Relaxed structures: Fm-3m Pd(110) on P63mc GaN(11-20)

8 cells of Pd(110) on 3 of GaN(11-20), with [1-10] along [1-100]; the film is strained by +0.0% and −0.3% in the plane and +0.4% along its normal. The learned potential PET-MAD placed the film on the substrate, for up to three pairs of terminations. DFT then relaxed up to 6 Å on each side of the interface, with the rest of the substrate held and the rest of the film rigid, and the same atoms of each slab alone.

The interface (Ga72N72Pd72), relaxed in r2SCAN+rVV10:
216
Lattice="0 5.512 0 -15.5482 0 0 0 0 44.8" pbc="T T F"
N -12.298 0.934 7.277
N -7.115 0.934 7.277
N -1.933 0.934 7.277
N -14.89 4.575 7.278
N -9.708 4.575 7.278
N -4.525 4.575 7.278
Ga -10.491 0.725 7.505
Ga -5.309 0.725 7.505
Ga -0.126 0.725 7.505
Ga -13.083 4.783 7.503
Ga -7.901 4.783 7.503
Ga -2.718 4.783 7.503
Ga -12.957 1.857 8.826
Ga -7.774 1.857 8.826
Ga -2.591 1.857 8.826
Ga -10.367 3.653 8.825
Ga -5.184 3.653 8.825
Ga -0.002 3.653 8.825
N -14.906 1.835 8.864
N -9.723 1.835 8.864
N -4.54 1.835 8.864
N -12.315 3.675 8.864
N -7.133 3.675 8.864
N -1.95 3.675 8.864
N -12.325 0.927 10.454
Ga -10.371 0.911 10.481
N -7.143 0.927 10.454
Ga -5.188 0.911 10.481
N -1.96 0.927 10.454
Ga -0.005 0.911 10.481
N -14.917 4.583 10.453
Ga -12.962 4.6 10.481
N -9.734 4.583 10.453
Ga -7.779 4.6 10.481
N -4.551 4.583 10.453
Ga -2.597 4.6 10.481
N -14.909 1.837 12.048
Ga -12.957 1.837 12.048
N -9.727 1.837 12.048
Ga -7.774 1.837 12.048
N -4.544 1.837 12.048
Ga -2.592 1.837 12.048
N -12.318 3.675 12.048
Ga -10.366 3.675 12.048
N -7.135 3.675 12.048
Ga -5.183 3.675 12.048
N -1.953 3.675 12.048
Ga 0 3.675 12.048
N -12.318 0.919 13.639
Ga -10.366 0.919 13.639
N -7.135 0.919 13.639
Ga -5.183 0.919 13.639
N -1.953 0.919 13.639
Ga 0 0.919 13.639
N -14.909 4.593 13.639
Ga -12.957 4.593 13.639
N -9.727 4.593 13.639
Ga -7.774 4.593 13.639
N -4.544 4.593 13.639
Ga -2.592 4.593 13.639
N -14.909 1.837 15.231
Ga -12.957 1.837 15.231
N -9.727 1.837 15.231
Ga -7.774 1.837 15.231
N -4.544 1.837 15.231
Ga -2.592 1.837 15.231
N -12.318 3.675 15.231
Ga -10.366 3.675 15.231
N -7.135 3.675 15.231
Ga -5.183 3.675 15.231
N -1.953 3.675 15.231
Ga 0 3.675 15.231
N -12.318 0.919 16.822
Ga -10.366 0.919 16.822
N -7.135 0.919 16.822
Ga -5.183 0.919 16.822
N -1.953 0.919 16.822
Ga 0 0.919 16.822
N -14.909 4.593 16.822
Ga -12.957 4.593 16.822
N -9.727 4.593 16.822
Ga -7.774 4.593 16.822
N -4.544 4.593 16.822
Ga -2.592 4.593 16.822
N -14.909 1.837 18.413
Ga -12.957 1.837 18.413
N -9.727 1.837 18.413
Ga -7.774 1.837 18.413
N -4.544 1.837 18.413
Ga -2.592 1.837 18.413
N -12.318 3.675 18.413
Ga -10.366 3.675 18.413
N -7.135 3.675 18.413
Ga -5.183 3.675 18.413
N -1.953 3.675 18.413
Ga 0 3.675 18.413
N -12.315 0.915 19.997
Ga -10.364 0.914 20.009
N -7.131 0.915 19.988
Ga -5.179 0.918 19.996
N -1.953 0.925 20.009
Ga -0.004 0.917 19.995
N -14.905 4.597 19.988
Ga -12.953 4.594 19.996
N -9.727 4.587 20.009
Ga -7.778 4.595 19.995
N -4.541 4.596 19.997
Ga -2.59 4.598 20.009
N -14.911 1.834 21.581
Ga -12.959 1.841 21.575
N -9.726 1.819 21.608
Ga -7.778 1.847 21.552
N -4.536 1.844 21.573
Ga -2.59 1.855 21.602
N -12.31 3.668 21.573
Ga -10.364 3.657 21.602
N -7.137 3.678 21.581
Ga -5.185 3.671 21.575
N -1.952 3.693 21.608
Ga -0.004 3.665 21.552
N -7.08 0.902 23.112
N -14.854 4.61 23.112
N -12.309 0.916 23.16
Ga -10.367 0.888 23.229
Ga -5.143 0.904 23.164
N -1.963 0.933 23.199
Ga -0.029 0.889 23.164
Ga -12.917 4.608 23.164
N -9.737 4.579 23.199
Ga -7.803 4.623 23.164
N -4.535 4.596 23.16
Ga -2.593 4.624 23.229
Ga -7.733 1.926 24.553
Ga -15.507 3.586 24.553
N -14.943 1.794 24.722
Ga -13.03 1.838 24.694
N -9.632 1.82 24.725
N -4.471 1.901 24.656
N -12.246 3.611 24.656
N -7.169 3.718 24.722
Ga -5.256 3.674 24.694
N -1.858 3.692 24.725
Ga -2.545 1.904 24.824
Ga -10.319 3.608 24.824
Pd -0.666 1.377 26.473
Pd -8.44 4.134 26.473
Pd -8.713 1.324 26.646
Pd -4.672 1.443 26.643
Pd -12.446 4.068 26.643
Pd -0.939 4.187 26.646
Pd -12.38 1.248 26.877
Pd -4.606 4.263 26.877
Pd -6.64 0.037 27.965
Pd -2.671 0.102 28.002
Pd -14.389 2.734 27.983
Pd -10.477 2.735 28.006
Pd -6.615 2.777 27.982
Pd -2.703 2.776 28.006
Pd -10.445 5.408 28.002
Pd -14.414 5.473 27.966
Pd -4.667 1.388 29.337
Pd -12.441 4.123 29.337
Pd -8.546 1.368 29.361
Pd -0.75 1.391 29.359
Pd -8.524 4.119 29.359
Pd -0.771 4.143 29.361
Pd -12.44 1.367 29.494
Pd -4.666 4.143 29.494
Pd -6.616 0.01 30.752
Pd -2.7 0.014 30.753
Pd -6.617 2.747 30.761
Pd -14.391 2.763 30.761
Pd -10.475 2.759 30.762
Pd -2.7 2.751 30.762
Pd -14.39 5.5 30.752
Pd -10.474 5.497 30.753
Pd -12.432 1.378 32.153
Pd -8.545 1.378 32.153
Pd -4.658 1.378 32.153
Pd -0.77 1.378 32.153
Pd -12.432 4.134 32.153
Pd -8.545 4.134 32.153
Pd -4.658 4.134 32.153
Pd -0.77 4.134 32.153
Pd -14.374 2.755 33.502
Pd -10.487 2.755 33.502
Pd -6.6 2.755 33.502
Pd -2.713 2.755 33.502
Pd -14.374 5.511 33.502
Pd -10.487 5.511 33.502
Pd -6.6 5.511 33.502
Pd -2.713 5.511 33.502
Pd -12.431 1.379 34.877
Pd -8.543 1.379 34.877
Pd -4.656 1.379 34.877
Pd -0.769 1.379 34.877
Pd -12.431 4.135 34.877
Pd -8.543 4.135 34.877
Pd -4.656 4.135 34.877
Pd -0.769 4.135 34.877
Pd -14.373 2.755 36.291
Pd -10.486 2.755 36.291
Pd -6.599 2.755 36.291
Pd -2.712 2.755 36.291
Pd -14.373 5.511 36.291
Pd -10.486 5.511 36.291
Pd -6.599 5.511 36.291
Pd -2.712 5.511 36.291
Pd -12.429 1.375 37.564
Pd -8.542 1.375 37.564
Pd -4.655 1.375 37.564
Pd -0.767 1.375 37.564
Pd -12.429 4.131 37.564
Pd -8.542 4.131 37.564
Pd -4.655 4.131 37.564
Pd -0.767 4.131 37.564

The strained slab of Fm-3m Pd(110) alone (Pd72), relaxed in r2SCAN+rVV10:
72
Lattice="0 5.512 0 -15.5482 0 0 0 0 24" pbc="T T F"
Pd -12.423 1.383 6.592
Pd -8.538 1.381 6.592
Pd -4.65 1.381 6.594
Pd -0.764 1.383 6.593
Pd -12.423 4.139 6.593
Pd -8.538 4.137 6.592
Pd -4.65 4.138 6.593
Pd -0.763 4.139 6.593
Pd -14.368 0.003 7.849
Pd -6.595 0.002 7.849
Pd -14.368 2.759 7.849
Pd -6.595 2.758 7.849
Pd -10.481 0.002 7.85
Pd -2.707 0.003 7.851
Pd -10.481 2.758 7.85
Pd -2.707 2.759 7.851
Pd -12.425 1.378 9.268
Pd -8.538 1.378 9.267
Pd -4.652 1.378 9.269
Pd -0.763 1.378 9.268
Pd -12.425 4.134 9.268
Pd -8.538 4.134 9.268
Pd -4.652 4.134 9.268
Pd -0.763 4.134 9.268
Pd -6.595 0 10.626
Pd -14.368 2.755 10.626
Pd -10.482 2.755 10.626
Pd -6.595 2.756 10.626
Pd -2.708 2.755 10.626
Pd -14.368 5.511 10.626
Pd -10.482 5.511 10.626
Pd -2.708 5.511 10.626
Pd -12.425 1.378 12.009
Pd -8.538 1.378 12.009
Pd -4.651 1.378 12.009
Pd -0.764 1.378 12.009
Pd -12.425 4.134 12.009
Pd -8.538 4.134 12.009
Pd -4.651 4.134 12.009
Pd -0.764 4.134 12.009
Pd -14.368 -0.001 13.358
Pd -10.481 -0.001 13.358
Pd -6.594 -0.001 13.358
Pd -2.707 -0.001 13.358
Pd -14.368 2.756 13.358
Pd -10.481 2.756 13.358
Pd -6.594 2.756 13.358
Pd -2.707 2.756 13.358
Pd -12.424 1.379 14.734
Pd -8.537 1.379 14.734
Pd -4.65 1.379 14.734
Pd -0.763 1.379 14.734
Pd -12.424 4.135 14.734
Pd -8.537 4.135 14.734
Pd -4.65 4.135 14.734
Pd -0.763 4.135 14.734
Pd -14.366 2.755 16.148
Pd -10.479 2.755 16.148
Pd -6.592 2.755 16.148
Pd -2.705 2.755 16.148
Pd -14.366 5.511 16.148
Pd -10.479 5.511 16.148
Pd -6.592 5.511 16.148
Pd -2.705 5.511 16.148
Pd -12.422 1.375 17.42
Pd -8.535 1.375 17.42
Pd -4.648 1.375 17.42
Pd -0.761 1.375 17.42
Pd -12.422 4.131 17.42
Pd -8.535 4.131 17.42
Pd -4.648 4.131 17.42
Pd -0.761 4.131 17.42
